Relaxed surfaces of CaTiMoP3O12 (R3c)

Miller indices refer to the conventional cell with roughly a = 8.8 Å, c = 22.2 Å. A slab's termination, or an adsorbate's site, needn't be the most stable one. Unless it was free, the lattice is the bulk crystal's, which may come from another functional.

A (10-14) slab (6 Ca, 6 Mo, 72 O, 18 P and 6 Ti atoms), relaxed in r2SCAN+U with the first 40 atoms held:
108
Lattice="8.6993 0 0 0 12.4198 0 0 0 28.1424" pbc="T T F"
O 4.862 0.283 11.771
O 3.837 6.493 11.771
O 0.76 0.566 11.941
O 7.94 6.776 11.941
O 0.864 2.981 12.127
O 7.836 9.191 12.127
Mo 0 4.824 12.186
Mo 0 11.034 12.186
O 2.876 1.629 12.75
O 5.823 7.839 12.75
P 1.332 1.715 12.777
P 7.368 7.925 12.777
O 6.947 4.226 13.032
O 1.752 10.436 13.032
O 5.31 2.347 13.272
O 3.389 8.557 13.272
O 0.889 5.436 13.912
O 7.81 11.646 13.912
P 6.157 3.411 14.01
P 2.542 9.621 14.01
Ca 4.35 0.335 14.088
Ca 4.35 6.545 14.088
O 0.911 1.631 14.277
O 7.789 7.841 14.277
O 5.212 4.387 14.719
O 3.487 10.597 14.719
O 7.072 2.634 15.006
O 1.627 8.844 15.006
P 1.21 5.276 15.366
P 7.489 11.486 15.366
O 2.727 5.451 15.492
O 5.972 11.661 15.492
Ti 0 2.146 15.869
O 0.716 3.91 15.934
Ti 0 8.356 15.869
O 7.983 10.12 15.934
O 8.187 0.166 16.202
O 0.513 6.376 16.202
O 3.59 0.45 16.371
O 5.109 6.659 16.371
O 3.932 0.613 7.636
O 4.771 6.82 7.636
O 3.436 3.04 7.704
O 5.258 9.248 7.704
Mo 4.394 4.827 7.959
Mo 4.304 11.038 7.958
O 1.635 1.353 8.307
P 3.093 1.686 8.328
O 7.065 7.568 8.308
P 5.606 7.896 8.328
O 6.21 4.172 8.4
O 2.489 10.382 8.399
O 7.628 2.245 9.144
O 1.074 8.454 9.146
O 3.366 5.478 9.499
O 5.332 11.686 9.5
Ca 0.133 0.51 9.642
P 6.9 3.463 9.593
Ca 8.565 6.721 9.643
P 1.8 9.673 9.593
O 3.511 1.781 9.872
O 5.188 7.989 9.872
O 7.795 4.531 10.253
O 0.904 10.741 10.253
O 5.802 3.026 10.623
O 2.9 9.24 10.622
P 3.077 5.399 10.995
P 5.622 11.609 10.996
O 1.575 5.643 11.087
O 7.124 11.853 11.086
Ti 4.307 2.306 11.42
Ti 4.392 8.517 11.42
O 3.496 4.049 11.611
O 5.205 10.258 11.612
O 3.424 2.881 16.228
O 5.275 9.091 16.228
Mo 4.311 4.697 16.609
Mo 4.388 10.907 16.609
P 2.983 1.681 17.01
P 5.716 7.891 17.01
O 1.479 1.555 17.172
O 7.22 7.764 17.172
O 5.962 3.999 17.604
O 2.737 10.209 17.604
O 7.759 2.225 17.702
O 0.939 8.436 17.702
P 7.032 3.368 18.438
O 3.285 5.311 18.4
P 1.666 9.578 18.438
O 5.414 11.521 18.401
O 3.576 1.86 18.476
Ca 0.603 6.093 18.545
O 5.123 8.069 18.476
Ca 8.093 12.302 18.545
O 7.962 4.359 19.063
O 0.736 10.57 19.062
O 6.241 2.52 19.58
O 2.457 8.73 19.581
Ti 4.519 2.167 19.946
P 3.261 5.294 19.939
Ti 4.178 8.377 19.946
P 5.436 11.504 19.94
O 3.911 3.934 20.442
O 1.843 5.472 20.387
O 4.786 10.144 20.443
O 6.854 11.683 20.389
O 4.588 0.332 20.485
O 4.108 6.542 20.485

A (11-20) slab (6 Ca, 6 Mo, 72 O, 18 P and 6 Ti atoms), relaxed in r2SCAN+U with the first 42 atoms held:
108
Lattice="8.8642 0 0 0.3268 12.4155 0 0 0 28.0689" pbc="T T F"
Ti 7.112 1.843 11.86
Mo 2 4.423 11.86
Ca 4.575 6.194 11.86
Ti 7.275 8.051 11.86
Mo 2.163 10.631 11.86
Ca 4.739 12.402 11.86
O 7.054 12.288 12.372
O 2.296 6.368 12.619
O 7.257 9.816 12.576
O 3.888 4.052 12.722
O 2.173 8.787 12.723
O 0.454 11.288 12.748
O 5.281 1.975 12.82
O 8.853 7.494 12.77
P 7.86 11.167 13.07
P 1.49 7.539 13.191
O 5.947 7.451 13.333
O 7.987 2.308 13.487
O 3.306 11.344 13.482
O 1.138 3.848 13.612
P 4.571 3.058 13.667
P 0.139 3.058 14.402
O 5.57 3.848 14.457
O 3.555 2.308 14.582
O 7.738 11.344 14.587
O 1.515 7.451 14.736
P 5.923 7.539 14.878
P 3.428 11.167 14.999
O 0.849 1.975 15.249
O 8.321 4.052 15.347
O 4.421 7.494 15.299
O 6.606 8.787 15.346
O 4.886 11.288 15.32
O 6.728 6.368 15.45
O 2.824 9.816 15.493
O 2.622 12.288 15.697
Ti 2.68 1.843 16.209
Mo 6.432 4.423 16.209
Ca 9.007 6.194 16.209
Ti 2.843 8.051 16.209
Mo 6.596 10.631 16.209
Ca 9.171 12.402 16.209
O 5.02 1.517 8.044
O 4.005 3.972 7.969
O 3.46 6.312 7.979
Ca 0.522 11.851 8.142
O 8.378 9.808 8.21
O 7.087 0.142 8.294
O 1.543 4.631 8.252
P 2.928 4.879 8.624
O 1.208 8.05 8.611
Ti 2.986 7.849 8.673
O 4.243 9.292 8.739
Mo 5.637 3.325 8.795
P 5.824 0.579 8.966
O 1.283 1.048 9.068
O 7.095 4.619 9.3
P 0.296 9.161 9.297
O 5.363 11.97 9.709
O 1.267 10.202 9.917
O 6.22 1.73 10.086
O 3.264 5.071 10.139
P 4.519 9.1 10.263
O 8.412 8.42 10.391
P 1.359 1.335 10.54
O 3.517 7.865 10.468
O 5.866 8.536 10.591
P 7.575 4.882 10.755
O 2.09 2.609 10.903
O 0.189 5 10.919
O 8.743 1.412 11.093
O 6.851 6.185 11.228
O 4.116 10.214 11.176
O 2.132 0.2 11.262
O 6.95 3.742 11.59
O 2.593 3.752 16.464
O 2.445 6.185 16.813
O 6.556 0.174 16.863
O 8.583 10.213 16.853
O 4.29 1.37 16.973
O 6.483 2.589 17.157
O 4.665 5.057 17.168
P 3.186 4.901 17.3
P 5.767 1.319 17.541
O 7.861 7.887 17.542
O 1.374 8.451 17.457
O 3.897 8.459 17.748
P 8.901 9.058 17.764
O 7.675 5.095 17.888
O 1.793 1.838 18.027
O 5.998 9.746 18.069
O 0.824 12.122 18.394
P 4.625 9.361 18.736
O 2.719 4.648 18.759
O 5.636 1.045 19.018
P 1.119 0.838 19.134
Mo 1.098 3.58 19.214
Ti 7 8.231 19.219
O 3.879 10.542 19.235
O 8.58 9.318 19.273
P 7.31 5.05 19.408
O 0.135 1.87 19.737
O 6.102 4.343 19.811
O 7.26 6.604 19.849
O 5.23 8.482 19.885
O 8.634 4.632 20.145
O 2.173 0.52 20.167
Ca 4.54 12.414 20.2

A (01-12) slab (4 Ca, 4 Mo, 48 O, 12 P and 4 Ti atoms), relaxed in r2SCAN+U with the first 26 atoms held:
72
Lattice="8.6993 0 0 0 8.8642 0 0 0 27.4355" pbc="T T F"
O 3.487 4.052 11.576
O 0.863 8.484 11.576
Mo 4.35 2.163 11.947
Mo 0 6.596 11.947
P 7.489 3.428 12.483
P 5.56 7.86 12.483
O 5.238 0.454 12.604
O 7.81 4.886 12.604
O 5.972 3.306 12.661
O 7.077 7.738 12.661
O 8.187 2.622 13.604
O 4.862 7.054 13.604
Ca 0 0.306 13.718
Ca 4.35 4.739 13.718
O 3.59 2.46 13.892
O 0.76 6.892 13.892
O 3.439 0.152 15.018
O 1.473 1.679 14.975
O 0.911 4.584 15.018
O 2.876 6.111 14.975
P 3.018 1.654 15.063
P 1.332 6.086 15.063
Ti 0 3.007 15.574
Ti 4.35 7.439 15.574
O 7.739 1.176 15.707
O 5.31 5.608 15.707
O 5.04 1.765 7.469
O 7.8 6.423 7.492
Ca 8.115 8.409 8.463
P 5.625 1.356 8.745
O 7.248 1.599 8.751
O 7.75 4.269 8.849
P 7.329 5.758 8.754
O 5.785 5.866 8.882
O 5.587 8.596 8.901
O 0.964 0.992 9.489
Ti 8.639 2.77 9.515
O 3.296 5.559 9.539
Ti 4.473 7.097 9.51
O 1.58 3.721 9.862
O 7.952 6.566 9.932
O 2.824 8.214 9.867
O 5.132 1.963 10.035
P 1.86 0.306 10.601
P 2.518 4.735 10.594
O 7.953 2.734 11.17
O 5.095 7.13 11.198
O 2.543 1.352 11.425
O 1.727 5.68 11.46
O 7.017 3.849 15.901
O 5.932 8.353 15.936
O 3.468 2.39 16.304
O 0.854 6.838 16.275
P 6.195 4.848 16.745
P 6.863 0.456 16.765
O 0.641 3.056 17.254
O 3.69 7.375 17.359
O 6.051 1.491 17.491
O 7.054 5.762 17.57
O 5.207 4.138 17.695
O 7.67 8.531 17.755
Mo 4.297 2.231 18.114
Mo 0.07 6.845 18.1
O 1.255 5.143 18.501
O 1.618 8.124 18.616
P 1.061 3.591 18.702
Ca 3.533 5.24 18.745
P 3.125 8.027 18.754
O 3.755 0.522 18.941
O 2.556 3.169 18.913
O 0.091 3.194 19.718
O 3.577 7.081 19.832

A (11-26) slab (8 Ca, 8 Mo, 96 O, 24 P and 8 Ti atoms, net moment 2 μB), relaxed in r2SCAN+U with the first 57 atoms held:
144
Lattice="12.4198 0 0 -6.0933 13.7806 0 0 0 27.895" pbc="T T F"
P 5.393 0.016 11.692
P 3.528 4.005 11.77
O 1.745 7.517 11.909
O 3.098 9.623 11.851
O 7.957 2.375 12.042
O 0.683 9.781 11.994
O -0.526 12.32 12.061
O 2.463 5.044 12.197
O 2.867 13.518 12.167
O -0.657 2.471 12.394
O 1.747 0.65 12.628
O 4.343 3.572 12.95
O 7.955 4.727 12.856
O 5.553 0.788 12.966
O 4.62 11.849 13.038
O 6.609 6.922 13.144
O 5.684 9.247 13.104
P 8.042 3.255 13.327
O 4.143 7.201 13.332
P 3.644 12.972 13.405
O 0.4 5.951 13.474
Ti 2.379 6.544 13.624
Ti 8.589 6.544 13.624
O -1.59 10.215 13.592
P 5.51 7.851 13.711
O -2.067 5.844 13.793
O -3.343 8.361 13.918
Ca 0.569 11.235 13.912
Ca 6.779 11.235 13.912
O 10.553 0.253 14.077
O 9.308 3.021 14.093
P 1.832 0.734 14.183
Mo 4.941 2.185 14.315
Mo 11.151 2.185 14.315
O 6.893 2.983 14.303
O 2.58 12.407 14.376
P -0.7 5.559 14.489
O 3.098 1.386 14.648
P -2.566 9.548 14.567
O -4.348 13.06 14.706
O 0.683 1.544 14.791
O 1.864 7.918 14.839
O -0.526 4.082 14.857
O 2.867 5.28 14.964
O -3.63 10.588 14.994
O 5.669 8.014 15.191
O 8.074 6.193 15.425
O -1.75 9.115 15.747
O 1.862 10.27 15.653
O 4.62 3.612 15.834
O -0.541 6.331 15.763
O 5.684 1.01 15.901
O 0.516 12.465 15.941
P 1.949 8.798 16.124
O -1.95 12.744 16.129
P 3.644 4.734 16.202
O 6.726 11.494 16.271
O -0.757 11.561 7.189
O 0.411 9.373 7.65
O -2.164 9.496 7.788
O 4.495 12.896 7.85
O 6.928 8.782 8.05
P -0.797 10.273 7.975
O 4.292 8.8 8.141
O 2.432 11.343 8.147
Ti 2.389 9.364 8.215
Ti -3.739 9.076 8.726
P 3.425 12.375 8.763
Ca 0.37 12.733 8.769
P 5.616 8.336 8.865
O 5.69 6.858 9.11
O 8.96 7.256 9.169
O 2.475 13.537 9.21
O -4.246 10.773 9.362
O -0.712 10.753 9.477
Ca 5.814 13.446 9.623
O 1.757 8.818 9.879
O 4.131 11.81 10.016
O -4.3 13.136 9.973
O 5.727 9.092 10.189
O 0.513 1.551 10.347
O -0.659 3.771 10.258
O 10.51 1.502 10.401
O 6.454 0.362 10.617
O -1.338 6.854 10.601
P -2.724 7.381 10.555
O -2.719 8.967 10.576
P -4.311 11.703 10.584
O 4.451 4.602 10.73
Ti 8.508 1.019 10.858
P -0.735 2.413 10.888
O 4.033 0.293 10.989
Ti 2.283 1.054 10.979
O 2.744 2.807 11.117
Ca 6.312 5.809 11.072
Ca 0.346 5.56 11.228
O 6.749 11.608 11.305
P 1.829 8.949 11.418
Mo 4.902 10.449 11.487
Mo -1.366 10.459 11.476
O 8.722 6.839 11.59
O -3.201 11.454 11.569
O 4.281 11.222 16.349
O 10.911 1.974 16.42
Ti 2.552 12.057 16.429
Ti -3.726 12.049 16.47
P -0.596 13.386 16.47
Ca 6.895 3.056 16.688
Ca 0.78 2.914 16.815
O 4.474 5.887 16.82
O 3.287 8.493 16.812
O 3.363 13.691 16.778
P 8.109 6.235 17.001
O 2.568 4.242 17.125
Mo 5.137 7.74 17.064
Mo -1.165 7.78 17.134
O 0.811 8.466 17.056
P 5.559 11.037 17.182
P 9.88 1.306 17.354
O -3.008 6.856 17.44
O 7.833 4.855 17.499
O 6.922 7.14 17.475
O 5.704 9.559 17.548
O 8.629 2.091 17.558
O -4.229 13.381 17.598
O -3.215 10.857 17.738
O -0.49 13.562 18.004
O 2.035 11.728 18.123
O 5.545 11.792 18.491
O 1.645 1.853 18.567
O -1.64 9.123 18.628
O 10.683 1.104 18.669
P 1.874 0.426 18.951
P -2.803 10.009 19.019
O 3.276 0.162 19.591
Mo -1.201 12.764 19.641
P 2.065 11.822 19.724
Mo 5.074 13.28 19.704
O -3.951 9.505 19.761
O -2.056 11.178 19.916
O -5.286 13.637 19.879
O 3.069 12.949 20.029
O 0.635 12.408 20.122
O 2.304 10.509 20.322
